Relaxed crystal structures

Na2MoO2F4·H2O (P212121), relaxed in r2SCAN+rVV10:
{"group": "P2_12_12_1", "cell": {"a": 5.312, "b": 5.703, "c": 18.575}, "sites": [["Na", "4a", 0.2346, 0.1731, 0.2495], ["Na", "4a", 0.2393, 0.7375, 0.3625], ["Mo", "4a", 0.2324, 0.2635, 0.6326], ["O", "4a", 0.0473, 0.9095, 0.875], ["O", "4a", 0.1398, 0.7174, 0.0491], ["O", "4a", 0.0982, 0.6754, 0.4781], ["H", "4a", 0.0688, 0.2365, 0.0106], ["H", "4a", 0.0842, 0.5083, 0.4867], ["F", "4a", 0.031, 0.4208, 0.3246], ["F", "4a", 0.0813, 0.4745, 0.1744], ["F", "4a", 0.1038, 0.9497, 0.6267], ["F", "4a", 0.1396, 0.2113, 0.7434]]}

NaSiO(OH)3 (R-3), relaxed in r2SCAN+rVV10:
{"group": "R-3", "cell": {"a": 5.509, "c": 19.826}, "sites": [["Na", "6c", 0, 0, 0.3481], ["Si", "6c", 0, 0, 0.0981], ["O", "6c", 0, 0, 0.1789], ["O", "18f", 0.2925, 0.0245, 0.0693], ["H", "18f", 0.4382, 0.1251, 0.1059]]}

NaPO3NH3 (R-3), relaxed in r2SCAN+rVV10:
{"group": "R-3", "cell": {"a": 5.476, "c": 20.038}, "sites": [["Na", "6c", 0, 0, 0.3402], ["P", "6c", 0, 0, 0.0848], ["N", "6c", 0, 0, 0.1747], ["O", "18f", 0.2669, -0.0064, 0.0691], ["H", "18f", 0.1664, 0.1756, 0.1975]]}

NaGeO(OH)3 (R-3), relaxed in r2SCAN+rVV10:
{"group": "R-3", "cell": {"a": 5.622, "c": 20.295}, "sites": [["Na", "6c", 0, 0, 0.3464], ["Ge", "6c", 0, 0, 0.0979], ["O", "6c", 0, 0, 0.1826], ["O", "18f", 0.3048, 0.0202, 0.067], ["H", "18f", 0.4427, 0.1186, 0.1036]]}

NaGeN (P63mc), relaxed in r2SCAN+rVV10:
{"group": "P6_3mc", "cell": {"a": 3.056, "c": 10.476}, "sites": [["Na", "2a", 0, 0, 0.25], ["N", "2b", "1/3", "2/3", 0.0888], ["Ge", "2b", "1/3", "2/3", 0.5002]]}

NaSiO(OH)3 (P63), relaxed in r2SCAN+rVV10:
{"group": "P6_3", "cell": {"a": 5.637, "c": 6.22}, "sites": [["Na", "2a", 0, 0, 0], ["Si", "2b", "1/3", "2/3", 0.1612], ["O", "2b", "1/3", "2/3", 0.9014], ["O", "6c", 0.0997, 0.365, 0.2499], ["H", "6c", 0.9241, 0.3569, 0.3038]]}

NaSiO(OH)3 (P213), relaxed in r2SCAN+rVV10:
{"group": "P2_13", "cell": {"a": 7.198}, "sites": [["Na", "4a", 0.0541, 0.0541, 0.0541], ["Si", "4a", 0.4446, 0.4446, 0.4446], ["O", "4a", 0.316, 0.316, 0.316], ["O", "12b", 0.1693, 0.3671, 1.0024], ["H", "12b", 0.2263, 0.3641, 0.1308]]}

NaSiO(OH)3 (P-31c), relaxed in r2SCAN+rVV10:
{"group": "P-31c", "cell": {"a": 5.479, "c": 13.19}, "sites": [["Na", "2a", 0, 0, 0.25], ["Na", "2d", "2/3", "1/3", 0.25], ["Si", "4f", "1/3", "2/3", 0.3991], ["O", "4f", "1/3", "2/3", 0.5204], ["O", "12i", 0.6144, 0.6636, 0.3555], ["H", "12i", 0.6634, 0.5643, 0.4099]]}
